Relaxed surfaces of Tm3Pd2In3 (P-62m)

Miller indices refer to the conventional cell with roughly a = 7.6 Å, c = 3.6 Å. A slab's termination, or an adsorbate's site, needn't be the most stable one. Unless it was free, the lattice is the bulk crystal's, which may come from another functional.

A (11-21) slab (9 In, 6 Pd and 9 Tm atoms), relaxed in r2SCAN with the first 8 atoms held:
24
Lattice="8.398 0 0 -1.9195 8.1757 0 0 0 21.8936" pbc="T T F"
Pd 5.719 0.151 10.253
Pd -1.16 5.602 10.253
Tm 5.924 3.031 10.463
Tm 1.597 6.46 10.463
In 3.082 1.416 10.86
In 0.674 3.324 10.86
Tm 0.077 0.097 11.135
In 4.602 5.807 11.641
Pd 5.739 3.501 7.796
Pd 2.096 6.388 7.796
Tm 4.37 1.023 8.01
Tm -0.003 4.488 8.01
In 7.582 1.375 8.217
In -0.394 7.695 8.217
Tm 5.017 6.331 8.539
In 3.106 3.92 8.793
Pd 7.201 2.057 12.944
Pd 0.356 7.48 12.944
Tm 5.027 0.199 13.063
Tm -0.956 4.939 13.063
In 4.526 3.273 13.404
In 2.152 5.154 13.404
Tm 1.574 1.987 13.601
In 6.077 7.669 14.102

A (11-21) slab (9 In, 6 Pd and 9 Tm atoms), relaxed in r2SCAN with the first 14 atoms held:
24
Lattice="8.398 0 0 -1.9195 8.1757 0 0 0 21.8936" pbc="T T F"
Pd 5.739 3.501 6.546
Pd 2.096 6.388 6.546
Tm 4.37 1.023 6.76
Tm -0.003 4.488 6.76
In 7.582 1.375 6.967
In -0.394 7.695 6.967
Tm 5.017 6.331 7.289
In 3.106 3.92 7.543
Pd 5.719 0.151 9.003
Pd -1.16 5.602 9.003
Tm 5.924 3.031 9.213
Tm 1.597 6.46 9.213
In 3.082 1.416 9.61
In 0.674 3.324 9.61
Tm 0.103 0.13 9.812
In 4.576 5.774 10.435
Pd 7.192 2.04 11.676
Pd 0.342 7.468 11.676
Tm 5.013 0.185 11.813
Tm -0.965 4.923 11.813
In 4.513 3.242 12.159
In 2.124 5.135 12.159
Tm 1.559 1.968 12.346
In 6.065 7.654 12.793

A (11-21) slab (9 In, 6 Pd and 9 Tm atoms), relaxed in r2SCAN with the first 10 atoms held:
24
Lattice="8.398 0 0 -1.9195 8.1757 0 0 0 21.8936" pbc="T T F"
In 6.077 7.669 6.541
Tm 1.574 1.987 7.043
In 4.526 3.273 7.24
In 2.152 5.154 7.24
Tm 5.027 0.199 7.581
Tm -0.956 4.939 7.581
Pd 7.201 2.057 7.699
Pd 0.356 7.48 7.699
In 4.602 5.807 9.003
Tm 0.077 0.097 9.509
In 3.082 1.43 9.75
In 0.687 3.327 9.75
Tm 5.937 3.029 10.202
Tm 1.592 6.472 10.202
Pd 5.735 0.147 10.381
Pd -1.168 5.616 10.381
In 3.107 3.921 11.827
Tm 5.011 6.324 12.107
In 7.574 1.362 12.443
In -0.405 7.684 12.443
Tm 4.358 1.019 12.618
Tm -0.004 4.476 12.618
Pd 5.736 3.498 12.859
Pd 2.095 6.383 12.859

A (11-21) slab with H added as an adsorbate (1 H, 9 In, 6 Pd and 9 Tm atoms), relaxed in r2SCAN with the first 10 atoms held:
25
Lattice="8.398 0 0 -1.9195 8.1757 0 0 0 21.8936" pbc="T T F"
In 6.077 7.669 6.541
Tm 1.574 1.987 7.043
In 4.526 3.273 7.24
In 2.152 5.154 7.24
Tm 5.027 0.199 7.581
Tm -0.956 4.939 7.581
Pd 7.201 2.057 7.699
Pd 0.356 7.48 7.699
In 4.602 5.807 9.003
Tm 0.077 0.097 9.509
In 3.068 1.411 9.797
In 0.664 3.302 9.779
Tm 5.927 3.052 10.196
Tm 1.57 6.446 10.195
Pd 5.748 0.179 10.32
Pd -1.206 5.619 10.368
In 3.101 3.925 11.838
Tm 4.961 6.412 12.163
In 7.665 1.462 12.349
In -0.368 7.704 12.392
Tm 4.47 0.968 12.645
Tm -0.027 4.537 12.623
Pd 5.711 3.533 12.837
Pd 2.114 6.376 12.895
H 3.539 7.382 13.624

A (11-21) slab with H added as an adsorbate (1 H, 9 In, 6 Pd and 9 Tm atoms), relaxed in r2SCAN with the first 14 atoms held:
25
Lattice="8.398 0 0 -1.9195 8.1757 0 0 0 21.8936" pbc="T T F"
Pd 5.739 3.501 6.546
Pd 2.096 6.388 6.546
Tm 4.37 1.023 6.76
Tm -0.003 4.488 6.76
In 7.582 1.375 6.967
In -0.394 7.695 6.967
Tm 5.017 6.331 7.289
In 3.106 3.92 7.543
Pd 5.719 0.151 9.003
Pd -1.16 5.602 9.003
Tm 5.924 3.031 9.213
Tm 1.597 6.46 9.213
In 3.082 1.416 9.61
In 0.674 3.324 9.61
Tm 0.104 0.163 9.809
In 4.639 5.81 10.437
Pd 0.358 7.477 11.676
Tm 5.044 0.218 11.779
Pd 7.161 2.062 11.814
Tm -0.898 4.914 11.853
In 4.499 3.265 12.145
In 2.216 5.182 12.118
Tm 1.549 2.039 12.357
In 6.093 7.646 12.774
H -0.22 3.155 13.001

A (11-21) slab with CO added as an adsorbate (1 C, 9 In, 1 O, 6 Pd and 9 Tm atoms), relaxed in r2SCAN with the first 14 atoms held:
26
Lattice="8.398 0 0 -1.9195 8.1757 0 0 0 21.8936" pbc="T T F"
Pd 5.739 3.501 6.546
Pd 2.096 6.388 6.546
Tm 4.37 1.023 6.76
Tm -0.003 4.488 6.76
In 7.582 1.375 6.967
In -0.394 7.695 6.967
Tm 5.017 6.331 7.289
In 3.106 3.92 7.543
Pd 5.719 0.151 9.003
Pd -1.16 5.602 9.003
Tm 5.924 3.031 9.213
Tm 1.597 6.46 9.213
In 3.082 1.416 9.61
In 0.674 3.324 9.61
Tm 0.118 0.141 9.799
In 4.564 5.789 10.385
Pd 7.168 2.026 11.637
Pd 0.343 7.423 11.684
Tm 5.015 0.177 11.85
Tm -0.99 4.896 11.807
In 4.505 3.259 12.09
In 2.131 5.088 12.128
Tm 1.515 2.012 12.429
In 6.013 7.581 12.719
C 3.305 0.544 13.321
O 2.473 0.907 14.145

A (11-21) slab with CO added as an adsorbate (1 C, 9 In, 1 O, 6 Pd and 9 Tm atoms), relaxed in r2SCAN with the first 14 atoms held:
26
Lattice="8.398 0 0 -1.9195 8.1757 0 0 0 21.8936" pbc="T T F"
Pd 5.739 3.501 6.546
Pd 2.096 6.388 6.546
Tm 4.37 1.023 6.76
Tm -0.003 4.488 6.76
In 7.582 1.375 6.967
In -0.394 7.695 6.967
Tm 5.017 6.331 7.289
In 3.106 3.92 7.543
Pd 5.719 0.151 9.003
Pd -1.16 5.602 9.003
Tm 5.924 3.031 9.213
Tm 1.597 6.46 9.213
In 3.082 1.416 9.61
In 0.674 3.324 9.61
Tm 0.114 0.141 9.809
In 4.616 5.792 10.411
Pd 7.192 2.01 11.686
Pd 0.37 7.412 11.655
Tm 5.025 0.139 11.799
Tm -0.997 4.978 11.896
In 4.463 3.206 12.075
In 2.176 5.111 12.085
Tm 1.627 1.939 12.385
In 6.07 7.663 12.798
C -0.101 3.099 13.324
O -0.845 3.887 13.889

A (11-21) slab with CO added as an adsorbate (1 C, 9 In, 1 O, 6 Pd and 9 Tm atoms), relaxed in r2SCAN with the first 10 atoms held:
26
Lattice="8.398 0 0 -1.9195 8.1757 0 0 0 21.8936" pbc="T T F"
In 6.077 7.669 6.541
Tm 1.574 1.987 7.043
In 4.526 3.273 7.24
In 2.152 5.154 7.24
Tm 5.027 0.199 7.581
Tm -0.956 4.939 7.581
Pd 7.201 2.057 7.699
Pd 0.356 7.48 7.699
In 4.602 5.807 9.003
Tm 0.077 0.097 9.509
In 3.056 1.409 9.786
In 0.64 3.285 9.773
Tm 5.898 3.045 10.171
Tm 1.578 6.445 10.176
Pd 5.721 0.167 10.31
Pd -1.165 5.607 10.362
In 3.073 3.965 11.747
Tm 5.035 6.334 12.174
In 7.578 1.425 12.339
In -0.394 7.73 12.389
Tm -0.043 4.49 12.62
Tm 4.392 1.005 12.685
Pd 5.69 3.529 12.81
Pd 2.005 6.384 12.897
C 3.615 7.541 13.856
O 4.483 6.851 14.372
